Relaxed structures: BaMg2N2

Films of BaMg2N2 with (110) faces were cut to different thicknesses. Each has the bulk's composition, and bare surfaces. Indices refer to the conventional cell of the ordered crystal (P2/m). The in-plane lattice was held at the bulk's, and all atoms relaxed.

The (110) surface of BaMg2N2 (P2/m), 5.4 Å film, relaxed in PBE (VASP):
10
Lattice="6.3139 0 0 -1.5837 5.4615 0 0 0 16.8754" pbc="T T F"
Ba 2.566 4.718 6.812
N 3.536 1.924 7.339
Mg 5.346 2.771 7.571
Mg 1.692 1.194 7.667
N -0.26 4.661 7.815
N 0.26 1.89 9.061
Mg 4.622 5.358 9.209
Mg 0.967 3.78 9.305
N 2.778 4.628 9.536
Ba 3.747 1.834 10.064

The (110) surface of BaMg2N2 (P2/m), 8.0 Å film, relaxed in PBE (VASP):
15
Lattice="6.3139 0 0 -1.5837 5.4615 0 0 0 19.5509" pbc="T T F"
Ba 2.515 4.597 6.916
N 3.534 1.982 7.172
Mg 5.314 2.963 7.325
Mg 1.687 1.136 7.847
N 0.073 4.515 8.022
N 0.792 1.637 9.775
Ba 3.949 1.637 9.775
Mg 1.206 3.679 9.777
N 3.157 4.368 9.775
Mg -1.206 5.057 9.773
N -0.073 4.22 11.528
Mg -0.103 2.138 11.704
Mg 2.584 0.312 12.226
N 4.364 1.292 12.379
Ba 3.798 4.138 12.635

The (110) surface of BaMg2N2 (P2/m), 10.7 Å film, relaxed in PBE (VASP):
20
Lattice="6.3139 0 0 -1.5837 5.4615 0 0 0 22.2263" pbc="T T F"
Ba 3.111 4.298 6.406
N 4.173 1.443 6.888
Mg -0.359 2.312 7.268
Mg 2.349 0.753 7.389
N 0.423 4.198 7.527
N 0.883 1.419 8.746
Mg -1.069 4.88 8.885
Mg 1.635 3.298 9.011
N 3.454 4.104 9.491
Ba 4.44 1.389 9.887
Ba 3.458 4.069 12.339
N 4.444 1.354 12.735
Mg -0.051 2.16 13.215
Mg 2.652 0.578 13.341
N 0.701 4.039 13.48
N 1.161 1.26 14.699
Mg -0.765 4.705 14.838
Mg 1.943 3.146 14.958
N 3.725 4.015 15.338
Ba 4.786 1.16 15.82
